Relaxed structures from a DFT study of an O vacancy holding one H in amorphous In-Ga-Zn oxide (In:Ga:Zn = 3:2:1)

They can include metastable forms and reference structures, such as a clean host or a free molecule. Learned potentials proposed many of the starting structures, and made any amorphous part.

A periodic cell (Ga24HIn36O101Zn12, charge +1), relaxed in r2SCAN:
174
Lattice="13.0718 0 0 0 13.0718 0 0 0 13.0718" pbc="T T T"
In 1.881 12.661 0.208
O 8.978 1.584 0.341
O 3.536 2.625 0.288
O 9.443 6.749 0.341
O 2.217 10.593 0.317
In 12.561 2.716 0.418
O 10.953 3.957 0.422
Ga 5.833 9.044 0.435
Ga 11.035 5.791 0.51
H 4.586 0.102 0.568
Zn 9.699 8.631 0.655
O 7.724 9.274 0.703
Zn 9.123 3.486 0.751
O 6.516 6.208 0.814
Ga 1.049 9.417 1.137
O 11.716 0.939 1.248
Ga 4.835 1.746 1.245
Ga 2.308 3.732 1.176
O 3.003 5.53 1.213
Ga 5.475 12.004 1.379
O 7.27 12.361 1.468
O 12.635 10.525 1.582
O 0.999 7.659 1.694
O 1.896 0.257 2.166
O 0.527 3.313 2.169
O 5.55 8.851 2.238
O 11.512 6.087 2.254
O 8.552 4.01 2.52
O 9.758 9.165 2.59
O 4.329 11.348 2.591
In 7.133 5.502 2.675
O 5.204 1.321 2.933
O 2.986 3.424 2.92
In 7.574 9.101 2.998
O 2.033 9.792 2.968
Ga 11.418 0.682 3.061
Ga 3.929 9.272 3.121
O 10.255 12.322 3.137
Zn 8.273 12.746 3.131
In 11.332 10.45 3.23
In 3.335 5.567 3.422
O 8.257 7.042 3.417
In 12.516 4.68 3.466
In 1.493 11.761 3.457
O 10.96 2.433 3.599
O 3.278 7.595 3.628
In 1.407 1.976 3.656
O 5.451 4.873 3.673
In 10.443 7.259 3.682
Ga 9.183 2.898 3.813
In 1.123 7.908 3.822
O 8.062 1.439 3.966
O 7.165 11.318 4.023
O 12.978 0.548 4.071
O 1.188 5.785 4.119
O 12.124 8.58 4.101
In 4.469 2.716 4.317
In 4.988 11.873 4.45
O 12.84 11.167 4.606
O 11.175 5.536 4.837
O 4.513 9.843 4.796
O 2.907 1.556 5.019
O 0.206 3.313 5.063
O 7.36 8.926 5.089
O 2.692 11.674 5.203
O 3.485 4.629 5.397
Zn 8 7.175 5.559
O 9.419 3.14 5.674
Ga 7.835 10.687 5.657
In 11.472 2.478 5.814
O 9.855 7.589 5.849
In 7.448 1.686 5.924
In 5.514 5.183 5.894
Zn 12.608 9.594 5.881
Zn 2.833 9.796 5.895
Ga 12.701 12.618 5.891
In 1.471 4.784 6.022
O 7.556 5.409 6.025
O 1.31 8.627 5.993
O 11.065 0.446 6.096
O 5.638 2.923 6.092
Zn 5.635 9.014 6.147
O 9.585 10.521 6.155
O 5.152 13.029 6.155
O 5.159 7.181 6.273
Ga 11.301 6.454 6.447
O 7.917 12.75 6.453
In 2.945 0.138 6.588
O 0.865 0.557 6.83
O 12.988 5.729 7.093
O 6.583 10.527 7.091
O 12.293 11.195 7.121
O 11.905 8.217 7.198
In 8.752 4.361 7.31
In 9.896 12.266 7.272
Ga 6.314 12.297 7.4
O 3.922 9.185 7.459
In 9.923 8.927 7.594
O 7.976 2.458 7.788
O 2.075 3.909 7.83
Ga 4.209 7.244 7.835
O 11.947 2.699 7.908
O 10.361 5.583 7.859
In 0.707 7.655 7.918
In 4.154 3.263 7.976
O 4.877 5.235 8.04
O 3.185 1.471 8.203
In 0.953 2.145 8.215
O 2.516 6.721 8.296
O 8.089 8.159 8.341
O 3.237 11.983 8.471
Ga 3.792 10.293 8.899
O 10.274 10.638 8.901
Ga 12.118 11.111 8.95
O 6.536 0 9.025
O 9.353 0.237 9.007
In 11.97 4.767 8.986
Ga 6.993 1.8 9.178
O 8.063 4.986 9.324
In 10.815 1.579 9.495
O 5.676 3.053 9.45
Zn 8.978 6.771 9.492
O 5.159 7.511 9.475
O 12.165 12.895 9.491
O 0.097 6.529 9.684
Ga 3.044 0.304 9.769
In 1.958 5.289 9.766
In 6.068 5.546 9.755
O 10.447 7.925 9.833
In 6.804 8.912 9.804
O 12.986 9.805 9.875
O 5.373 10.474 9.88
O 10.434 3.587 9.971
O 0.406 3.698 10.008
O 2.719 9.312 10.002
Zn 8.162 12.188 9.993
O 1.357 1.155 10.068
O 3.011 3.536 10.497
Zn 9.845 9.635 10.604
O 8.002 2.157 10.717
Ga 8.786 3.854 10.656
O 4.517 0.882 10.786
Zn 3.684 7.947 10.847
O 8.068 10.375 10.827
O 7.481 7.093 10.976
In 12.201 7.983 11.035
Ga 12.994 0.347 11.092
Ga 1.505 2.842 11.305
In 1.505 10.33 11.312
In 5.13 12.027 11.251
O 2.848 12.106 11.293
In 4.764 2.876 11.44
O 2.73 6.357 11.519
O 11.434 1.346 11.598
O 5.44 4.861 11.576
O 7.185 12.76 11.687
O 0.12 11.891 12.095
O 8.379 4.492 12.291
O 0.746 8.622 12.323
O 10.817 9.295 12.282
Ga 7.517 1.364 12.361
O 12.277 6.333 12.38
O 0.935 1.444 12.497
O 4.803 8.033 12.453
Ga 7.853 6.247 12.58
O 1.133 4.088 12.777
O 10.011 11.914 12.795
In 8.031 11.21 12.911
Ga 10.46 0.581 13.022
O 6.1 2.242 13.048
In 4.54 6.033 12.97
In 1.202 6.516 13.024
O 5.61 10.838 12.96
Zn 11.707 10.89 12.974

A periodic cell (Ga24HIn36O101Zn12, charge +1), relaxed in HSE06:
174
Lattice="13.0718 0 0 0 13.0718 0 0 0 13.0718" pbc="T T T"
In 1.838 12.662 0.215
O 8.975 1.597 0.297
O 3.538 2.643 0.279
O 9.452 6.747 0.332
O 2.189 10.609 0.321
In 12.564 2.722 0.44
O 10.966 3.963 0.414
Ga 5.824 9.078 0.449
Ga 11.048 5.796 0.5
H 4.604 0.135 0.583
Zn 9.693 8.632 0.642
O 7.716 9.302 0.716
Zn 9.135 3.488 0.752
O 6.53 6.165 0.814
Ga 1.034 9.414 1.123
O 11.694 0.955 1.241
Ga 4.858 1.799 1.226
Ga 2.316 3.744 1.171
O 3.031 5.528 1.21
Ga 5.482 12.041 1.414
O 7.279 12.359 1.488
O 12.609 10.486 1.555
O 1.015 7.661 1.685
O 1.838 0.226 2.176
O 0.514 3.314 2.181
O 11.52 6.088 2.243
O 5.552 8.869 2.248
O 8.538 3.987 2.53
O 9.767 9.155 2.596
O 4.348 11.395 2.637
In 7.135 5.483 2.678
O 5.247 1.429 2.908
O 2.962 3.432 2.919
In 7.586 9.076 2.993
O 2.058 9.777 2.963
Ga 11.416 0.675 3.055
Ga 3.929 9.235 3.134
O 10.272 12.306 3.143
In 11.355 10.448 3.214
Zn 8.284 12.737 3.156
In 3.338 5.552 3.421
O 8.268 7.025 3.4
In 12.524 4.698 3.463
In 1.562 11.734 3.48
O 10.937 2.407 3.605
O 3.272 7.567 3.616
In 1.38 1.966 3.651
O 5.452 4.908 3.686
In 10.462 7.272 3.667
Ga 9.179 2.893 3.835
In 1.131 7.893 3.807
O 8.067 1.434 4.002
O 7.178 11.298 4.041
O 12.94 0.585 4.108
O 1.19 5.779 4.117
O 12.141 8.589 4.086
In 4.436 2.716 4.315
In 5.022 11.799 4.502
O 12.871 11.179 4.573
O 11.19 5.579 4.809
O 4.504 9.798 4.805
O 2.892 1.526 4.981
O 0.184 3.316 5.05
O 7.357 8.899 5.076
O 2.709 11.647 5.24
O 3.475 4.614 5.388
Zn 8.026 7.145 5.527
O 9.459 3.158 5.683
Ga 7.837 10.645 5.66
In 11.481 2.431 5.803
In 7.396 1.683 5.921
In 5.5 5.177 5.898
O 9.858 7.598 5.853
Zn 12.644 9.582 5.866
Zn 2.836 9.77 5.931
Ga 12.717 12.598 5.896
In 1.464 4.747 6.002
O 7.537 5.403 6.045
O 1.324 8.582 5.976
O 5.608 2.919 6.077
O 5.15 13.019 6.147
O 11.082 0.412 6.155
Zn 5.638 8.978 6.152
O 9.571 10.524 6.189
O 5.13 7.162 6.296
Ga 11.295 6.449 6.436
O 7.904 12.769 6.461
In 2.95 0.143 6.582
O 0.881 0.556 6.822
O 12.99 5.703 7.067
O 6.556 10.536 7.052
O 12.402 11.152 7.109
O 11.915 8.196 7.185
In 8.752 4.356 7.302
In 9.85 12.275 7.284
Ga 6.313 12.299 7.395
O 3.924 9.18 7.494
In 9.944 8.922 7.603
O 7.936 2.475 7.759
O 2.06 3.896 7.815
O 10.372 5.555 7.834
O 11.968 2.678 7.899
Ga 4.206 7.24 7.865
In 0.702 7.588 7.87
In 4.127 3.274 7.989
O 4.874 5.228 8.048
O 3.186 1.471 8.194
In 0.96 2.13 8.21
O 2.516 6.73 8.345
O 8.099 8.212 8.376
O 3.255 11.989 8.483
Ga 3.807 10.304 8.923
O 10.309 10.649 8.869
Ga 12.148 11.115 8.924
O 6.538 0.014 9.007
O 9.356 0.236 9.021
In 11.97 4.742 8.959
Ga 6.973 1.813 9.159
O 8.06 4.999 9.32
O 5.649 3.049 9.444
In 10.829 1.565 9.474
Zn 8.96 6.799 9.509
O 5.174 7.507 9.491
O 12.185 12.899 9.469
O 0.076 6.521 9.658
Ga 3.043 0.308 9.77
In 1.935 5.3 9.792
In 6.068 5.541 9.752
O 10.458 7.937 9.816
In 6.807 8.919 9.842
O 10.424 3.566 9.928
O 12.979 9.836 9.915
O 5.389 10.489 9.905
O 0.402 3.719 10.013
Zn 8.129 12.212 10.009
O 1.358 1.169 10.068
O 2.755 9.351 10.056
O 2.99 3.548 10.5
Ga 8.79 3.851 10.635
Zn 9.856 9.658 10.581
O 7.982 2.17 10.689
O 4.513 0.879 10.786
O 8.077 10.388 10.841
Zn 3.69 7.947 10.867
O 7.487 7.098 10.992
In 12.205 7.992 11.018
Ga 12.991 0.352 11.079
Ga 1.487 2.853 11.308
In 1.496 10.342 11.322
In 5.097 12.029 11.284
O 2.833 12.126 11.312
In 4.743 2.882 11.423
O 2.717 6.365 11.531
O 11.423 1.329 11.569
O 5.414 4.87 11.558
O 7.161 12.768 11.703
O 0.111 11.91 12.096
Ga 7.509 1.385 12.331
O 8.403 4.491 12.271
O 0.743 8.626 12.316
O 10.809 9.294 12.264
O 12.286 6.355 12.377
O 0.915 1.457 12.495
O 4.823 8.031 12.477
Ga 7.864 6.233 12.583
O 1.127 4.09 12.792
O 9.999 11.925 12.807
In 8.026 11.234 12.921
Ga 10.456 0.591 13.003
O 6.096 2.268 13.006
In 4.557 6.035 12.975
In 1.201 6.533 13.018
O 5.587 10.866 12.992
Zn 11.694 10.889 12.951

A periodic cell (Ga24HIn36O101Zn12, charge -1), relaxed in r2SCAN:
174
Lattice="13.0718 0 0 0 13.0718 0 0 0 13.0718" pbc="T T T"
Ga 10.491 0.544 0.033
O 2.282 10.545 0.139
O 9.47 6.676 0.287
O 9.01 1.551 0.395
O 3.651 2.611 0.372
Ga 5.874 9.129 0.41
In 1.95 12.657 0.364
O 10.921 3.95 0.486
In 12.55 2.773 0.571
Ga 11.062 5.774 0.582
O 7.772 9.246 0.626
Zn 9.673 8.54 0.681
O 6.564 6.107 0.826
Zn 9.105 3.441 0.873
Ga 4.888 1.409 1.133
Ga 1.15 9.433 1.109
Ga 2.47 3.776 1.213
Ga 5.468 12.173 1.18
O 11.752 0.931 1.314
O 3.139 5.581 1.272
O 7.331 12.321 1.496
O 12.742 10.592 1.646
O 1.117 7.678 1.692
O 5.606 8.897 2.224
O 1.931 0.242 2.305
O 0.49 3.359 2.283
O 11.541 6.119 2.308
O 4.391 11.363 2.45
O 8.507 3.926 2.646
O 9.827 9.102 2.558
In 7.173 5.518 2.748
O 2.038 9.896 2.907
O 5.129 1.391 3.029
O 2.902 3.551 3.014
Ga 11.419 0.697 3.13
In 7.617 9.1 3.075
Ga 4.035 9.505 3.133
O 10.311 12.317 3.139
In 11.284 10.423 3.225
Zn 8.317 12.668 3.155
O 8.32 7.072 3.342
In 1.176 11.744 3.428
In 3.359 5.755 3.477
In 12.633 4.798 3.558
In 1.399 2.024 3.721
O 10.955 2.411 3.657
O 5.455 4.939 3.737
O 3.353 7.798 3.706
In 10.431 7.253 3.78
In 1.181 8.056 3.863
Ga 9.18 2.846 3.975
O 7.67 11.034 3.95
O 13.001 0.547 4.123
O 8.102 1.352 4.108
O 12.149 8.602 4.126
In 4.32 12.648 4.056
O 1.243 5.95 4.239
In 4.447 2.924 4.294
O 12.67 11.176 4.694
O 4.504 10.182 4.8
O 3.049 1.412 4.889
O 11.273 5.608 4.899
O 0.333 3.368 5.142
O 2.495 11.819 5.103
O 7.294 8.821 5.207
O 3.478 4.758 5.419
O 9.627 3.299 5.726
Ga 7.821 10.591 5.739
O 5.292 0.069 5.904
In 7.027 1.357 5.867
In 11.581 2.565 5.864
O 9.921 7.597 5.944
Zn 12.565 9.57 5.934
Zn 2.858 9.964 5.858
In 5.514 5.209 6.008
Zn 5.474 9.041 5.969
Ga 12.678 12.632 5.97
O 11.079 0.516 6.085
O 7.553 5.435 6.119
Zn 8.002 7.287 6.114
O 1.323 8.821 6.06
O 5.486 2.962 6.152
In 1.538 4.986 6.205
O 9.583 10.436 6.314
O 5.153 7.204 6.356
O 7.765 12.477 6.472
In 2.938 0.144 6.608
Ga 11.345 6.432 6.567
O 0.88 0.561 6.888
In 9.809 12.335 7.12
O 12.877 5.503 7.214
O 12.204 11.229 7.195
In 8.703 4.231 7.318
O 12.031 8.175 7.308
O 6.551 10.306 7.305
Ga 5.899 12.057 7.395
O 3.769 9.172 7.478
O 7.838 2.279 7.583
In 10.068 8.919 7.735
Ga 4.094 7.311 7.834
O 4.061 11.849 7.808
O 2.169 3.821 7.864
O 11.982 2.653 7.992
O 10.278 5.588 7.954
In 4.222 3.174 8.055
O 4.887 5.168 8.149
O 2.4 6.603 8.057
O 8.134 7.995 8.174
O 3.171 1.351 8.294
In 0.96 2.155 8.304
In 0.865 8.099 8.295
O 9.376 0.292 8.883
Ga 3.551 10.38 8.897
In 11.972 4.794 9.037
Ga 12.033 11.17 9.023
O 6.58 12.848 9.019
Ga 7.1 1.6 9.112
O 10.206 10.669 9.095
In 6.692 9.118 9.205
O 8.012 4.808 9.288
Zn 8.973 6.65 9.434
O 5.161 7.551 9.403
In 10.836 1.567 9.539
O 5.686 2.735 9.487
O 12.21 12.917 9.57
In 2.008 5.314 9.748
O 0.148 6.614 9.74
In 6.111 5.647 9.793
O 10.39 7.904 9.841
O 2.476 9.003 9.8
O 12.937 9.731 9.753
Ga 2.987 0.326 9.866
O 2.48 11.636 9.904
Zn 8.472 12.004 9.856
O 10.478 3.588 10.032
O 5.092 10.269 9.978
O 0.454 3.797 10.073
O 1.353 1.223 10.192
O 8.124 2.068 10.628
O 3.034 3.497 10.565
O 7.901 10.277 10.616
Ga 8.796 3.805 10.667
Zn 9.666 9.502 10.715
Zn 3.788 8.06 10.849
O 4.477 0.645 10.885
O 7.556 6.886 10.931
In 5.612 11.997 10.939
In 12.13 7.926 11.09
Ga 12.995 0.389 11.211
In 1.444 10.284 11.213
Ga 1.49 2.923 11.407
In 4.8 2.8 11.458
O 5.431 4.821 11.54
O 2.78 6.397 11.493
O 11.355 1.28 11.622
O 7.515 12.716 11.608
O 0.161 11.88 12.123
H 2.969 0.015 12.155
Ga 7.632 1.352 12.306
O 8.37 4.341 12.334
O 0.658 8.65 12.328
O 10.795 9.262 12.302
O 12.299 6.29 12.429
O 4.829 8.056 12.479
O 0.794 1.59 12.561
Ga 7.877 6.119 12.571
O 5.719 10.909 12.843
O 1.232 4.186 12.903
O 10.09 11.858 12.875
O 6.166 2.161 12.96
In 4.614 6.039 12.957
In 1.25 6.518 13.015
Zn 11.766 10.836 13.007
In 8.101 11.204 12.994

A periodic cell (Ga24HIn36O101Zn12, charge -1), relaxed in HSE06:
174
Lattice="13.0718 0 0 0 13.0718 0 0 0 13.0718" pbc="T T T"
Ga 10.498 0.547 0.01
O 2.276 10.537 0.129
O 3.698 2.62 0.347
O 9.489 6.668 0.274
O 9.013 1.546 0.359
Ga 5.899 9.155 0.408
In 1.947 12.621 0.37
O 10.939 3.948 0.49
In 12.567 2.781 0.626
Ga 11.074 5.769 0.595
O 7.789 9.278 0.598
Zn 9.666 8.534 0.673
O 6.606 6.066 0.824
Zn 9.124 3.425 0.876
Ga 4.919 1.416 1.113
Ga 1.145 9.43 1.107
Ga 2.584 3.815 1.174
Ga 5.478 12.175 1.199
O 11.735 0.936 1.308
O 3.242 5.591 1.28
O 7.335 12.315 1.526
O 12.733 10.569 1.63
O 1.14 7.673 1.682
O 5.632 8.928 2.219
O 1.905 0.212 2.304
O 11.525 6.122 2.322
O 0.36 3.331 2.384
O 4.406 11.384 2.482
O 9.827 9.087 2.563
O 8.496 3.898 2.657
In 7.18 5.497 2.755
O 2.039 9.899 2.893
O 5.098 1.454 3.02
O 2.847 3.568 2.987
Ga 11.422 0.671 3.12
In 7.626 9.078 3.095
Ga 4.046 9.513 3.134
O 10.324 12.29 3.14
In 11.296 10.403 3.205
Zn 8.329 12.642 3.188
O 8.321 7.054 3.338
In 1.183 11.73 3.444
In 3.36 5.77 3.477
In 12.625 4.831 3.582
In 1.354 2.036 3.73
O 10.907 2.34 3.698
O 5.455 4.949 3.748
O 3.354 7.796 3.658
In 10.432 7.262 3.787
In 1.196 8.057 3.858
Ga 9.155 2.819 3.997
O 7.707 10.993 3.966
In 4.26 12.74 4.009
O 12.989 0.546 4.135
O 8.064 1.341 4.137
O 12.155 8.601 4.109
O 1.244 5.955 4.244
In 4.398 2.964 4.284
O 12.668 11.176 4.669
O 4.496 10.134 4.807
O 3.019 1.431 4.866
O 11.276 5.636 4.91
O 2.517 11.832 5.087
O 0.31 3.367 5.178
O 7.296 8.795 5.22
O 3.458 4.76 5.403
O 9.634 3.3 5.737
Ga 7.805 10.566 5.753
O 5.246 0.069 5.885
In 6.957 1.361 5.86
In 11.57 2.529 5.86
Zn 12.602 9.553 5.919
Zn 2.864 9.959 5.859
In 5.496 5.213 6.02
O 9.937 7.617 5.957
O 1.344 8.793 6.003
Zn 5.472 9.003 5.955
Ga 12.687 12.604 5.98
O 11.093 0.487 6.139
O 5.437 2.968 6.138
Zn 8.028 7.279 6.144
In 1.516 4.957 6.196
O 7.53 5.437 6.151
O 5.091 7.189 6.364
O 9.556 10.461 6.363
O 7.712 12.483 6.457
In 2.944 0.147 6.596
Ga 11.351 6.44 6.581
O 0.896 0.555 6.873
In 9.735 12.372 7.098
O 12.889 5.518 7.227
O 12.319 11.177 7.181
In 8.696 4.224 7.313
O 12.045 8.173 7.314
O 6.528 10.306 7.289
Ga 5.873 12.055 7.384
O 3.744 9.187 7.504
O 7.792 2.28 7.556
In 10.09 8.933 7.745
O 4.045 11.86 7.816
O 2.16 3.815 7.859
O 10.284 5.573 7.949
Ga 4.074 7.342 7.858
O 12.012 2.635 7.985
In 4.205 3.184 8.046
O 2.398 6.625 8.126
O 4.898 5.156 8.154
O 8.15 8.018 8.18
O 3.169 1.354 8.282
In 0.976 2.138 8.284
In 0.842 8.085 8.335
O 9.382 0.29 8.874
Ga 3.551 10.393 8.92
In 11.975 4.77 9.018
Ga 12.068 11.162 8.99
O 6.567 12.855 9.006
Ga 7.067 1.606 9.091
O 10.254 10.665 9.084
In 6.695 9.142 9.182
O 8.013 4.795 9.275
Zn 8.976 6.658 9.431
O 5.184 7.56 9.399
In 10.863 1.539 9.507
O 5.646 2.718 9.476
O 12.244 12.907 9.543
O 12.963 9.721 9.742
In 1.994 5.332 9.781
In 6.122 5.651 9.783
O 0.129 6.616 9.759
O 10.402 7.904 9.841
O 2.498 9.018 9.838
Ga 2.984 0.334 9.858
O 2.488 11.647 9.932
Zn 8.453 12.02 9.852
O 10.475 3.551 9.985
O 5.111 10.294 9.968
O 0.45 3.838 10.097
O 1.356 1.241 10.184
O 8.097 2.066 10.596
O 3.014 3.523 10.596
Ga 8.805 3.785 10.639
O 7.912 10.277 10.56
Zn 9.682 9.519 10.695
O 4.462 0.636 10.892
O 7.571 6.845 10.931
Zn 3.81 8.06 10.863
In 5.609 12.007 10.947
In 12.117 7.916 11.107
Ga 13.002 0.392 11.196
In 1.439 10.279 11.212
In 4.794 2.809 11.443
Ga 1.468 2.947 11.417
O 5.42 4.831 11.518
O 2.775 6.41 11.517
O 11.335 1.23 11.576
O 7.512 12.708 11.612
O 0.175 11.892 12.118
H 2.973 0.106 12.224
Ga 7.638 1.36 12.274
O 8.406 4.317 12.313
O 0.638 8.662 12.33
O 10.791 9.262 12.292
O 0.747 1.63 12.538
O 12.312 6.298 12.453
O 4.874 8.061 12.482
Ga 7.91 6.084 12.564
O 6.175 2.163 12.924
O 5.718 10.929 12.85
O 10.091 11.86 12.886
O 1.256 4.195 12.977
In 4.673 6.058 12.953
In 1.253 6.534 13.013
Zn 11.769 10.833 12.991
In 8.111 11.238 13.026

A periodic cell (Ga24In36O102Zn12), relaxed in r2SCAN:
174
Lattice="13.0718 0 0 0 13.0718 0 0 0 13.0718" pbc="T T T"
O 2.26 10.785 0.074
O 3.711 2.808 0.342
O 9.504 6.586 0.278
O 9.086 1.517 0.352
In 12.629 2.612 0.41
Ga 5.939 8.936 0.41
In 2.4 12.82 0.441
O 4.485 0.047 0.495
O 11.021 3.877 0.491
Ga 11.119 5.702 0.56
O 7.814 9.166 0.624
Zn 9.694 8.447 0.689
O 6.54 6.069 0.803
Zn 9.195 3.412 0.855
Ga 1.173 9.577 1.111
Ga 4.948 1.715 1.176
Ga 2.331 3.754 1.185
O 2.947 5.581 1.187
O 11.816 0.861 1.272
Ga 5.573 11.833 1.273
O 7.325 12.339 1.428
O 12.736 10.667 1.65
O 1.089 7.808 1.688
O 0.534 3.313 2.176
O 5.643 8.884 2.236
O 11.561 6.095 2.286
O 2.207 0.25 2.458
O 9.833 9.07 2.55
O 8.498 3.88 2.603
O 4.444 11.306 2.556
In 7.182 5.487 2.726
O 2.061 9.952 2.867
O 5.165 1.44 2.968
O 2.924 3.55 2.968
Ga 11.421 0.675 3.079
In 7.647 9.062 3.093
O 10.297 12.31 3.073
Zn 8.315 12.652 3.132
Ga 4.055 9.459 3.167
In 11.266 10.414 3.218
O 8.327 7.035 3.333
In 3.321 5.731 3.429
In 1.129 11.765 3.403
In 12.611 4.747 3.506
O 10.938 2.373 3.627
O 3.323 7.763 3.62
In 1.407 2.031 3.71
O 5.442 4.941 3.7
In 10.441 7.226 3.767
In 1.16 8.053 3.827
Ga 9.155 2.808 3.946
O 7.689 11.016 3.925
In 4.142 12.788 3.941
O 13.021 0.523 4.024
O 8.066 1.322 4.089
O 12.132 8.599 4.105
O 1.218 5.921 4.176
In 4.453 2.98 4.29
O 12.643 11.172 4.689
O 4.455 10.079 4.845
O 3.068 1.466 4.887
O 11.273 5.58 4.876
O 0.303 3.349 5.086
O 2.468 11.813 5.089
O 7.305 8.821 5.221
O 3.47 4.781 5.388
O 9.602 3.281 5.687
Ga 7.807 10.603 5.73
In 6.97 1.334 5.843
In 11.546 2.527 5.827
Zn 2.811 9.937 5.841
O 5.228 0.025 5.869
O 9.907 7.579 5.929
Zn 12.564 9.54 5.915
In 5.484 5.233 6.025
O 1.31 8.758 5.99
Zn 5.493 9.03 5.994
Ga 12.671 12.575 6.003
O 11.076 0.467 6.079
O 5.489 2.967 6.128
O 7.525 5.436 6.12
Zn 7.998 7.277 6.129
In 1.516 4.994 6.155
O 9.566 10.46 6.324
O 5.111 7.217 6.399
Ga 11.325 6.401 6.546
O 7.722 12.474 6.482
In 2.949 0.131 6.565
O 0.877 0.571 6.824
O 12.877 5.503 7.198
O 12.28 11.159 7.207
In 9.765 12.351 7.155
In 8.678 4.202 7.291
O 12.007 8.138 7.272
O 6.513 10.309 7.317
Ga 5.867 12.063 7.412
O 3.711 9.23 7.504
O 7.837 2.243 7.551
In 10.062 8.911 7.714
O 2.165 3.848 7.806
O 11.947 2.642 7.942
O 10.265 5.546 7.932
Ga 4.051 7.384 7.864
O 4.041 11.957 7.961
In 4.216 3.181 8.08
O 2.392 6.62 8.088
O 3.123 1.395 8.203
In 0.939 2.185 8.222
O 4.919 5.136 8.166
O 8.124 8.004 8.192
In 0.806 8.045 8.283
O 9.35 0.301 8.934
Ga 3.533 10.379 8.948
In 11.964 4.754 9.011
Ga 12.039 11.119 9.029
Ga 7.165 1.534 9.095
O 10.208 10.648 9.083
O 6.569 12.806 9.056
In 6.685 9.151 9.223
O 8.012 4.778 9.282
Zn 8.976 6.628 9.42
O 5.161 7.573 9.411
O 5.669 2.563 9.466
O 12.184 12.902 9.51
In 10.888 1.546 9.552
Ga 2.984 0.259 9.66
In 1.979 5.277 9.737
O 0.121 6.554 9.743
O 12.931 9.61 9.677
In 6.127 5.676 9.79
O 10.404 7.863 9.828
O 2.507 8.982 9.862
O 2.376 11.623 9.873
Zn 8.41 11.991 9.873
O 0.469 3.707 9.994
O 5.086 10.304 10.02
O 1.332 1.179 10.103
O 10.497 3.546 10.055
O 3.079 3.45 10.448
O 8.129 2.039 10.639
Ga 8.799 3.774 10.654
Zn 9.696 9.463 10.694
O 7.936 10.251 10.661
O 7.568 6.859 10.946
Zn 3.792 8.017 10.883
O 4.192 0.568 10.987
In 5.5 12.033 11.045
In 12.139 7.893 11.089
Ga 0.009 0.233 11.157
In 1.401 10.266 11.168
Ga 1.574 2.752 11.272
In 4.814 2.736 11.4
O 5.446 4.758 11.498
O 2.757 6.334 11.489
O 7.429 12.697 11.627
O 11.578 1.315 11.681
O 13.011 11.639 11.842
Ga 7.67 1.316 12.319
O 8.393 4.289 12.334
O 10.794 9.186 12.305
O 0.701 8.697 12.358
O 12.384 6.285 12.459
O 4.785 7.936 12.53
O 1.142 1.189 12.574
Ga 7.891 6.058 12.571
O 1.167 3.873 12.745
O 5.772 10.729 12.844
O 10.06 11.836 12.79
O 6.207 2.158 12.948
In 4.562 5.895 12.934
In 8.091 11.116 12.915
In 1.295 6.659 13.037
Zn 11.726 10.778 13
Ga 10.552 0.487 13.062
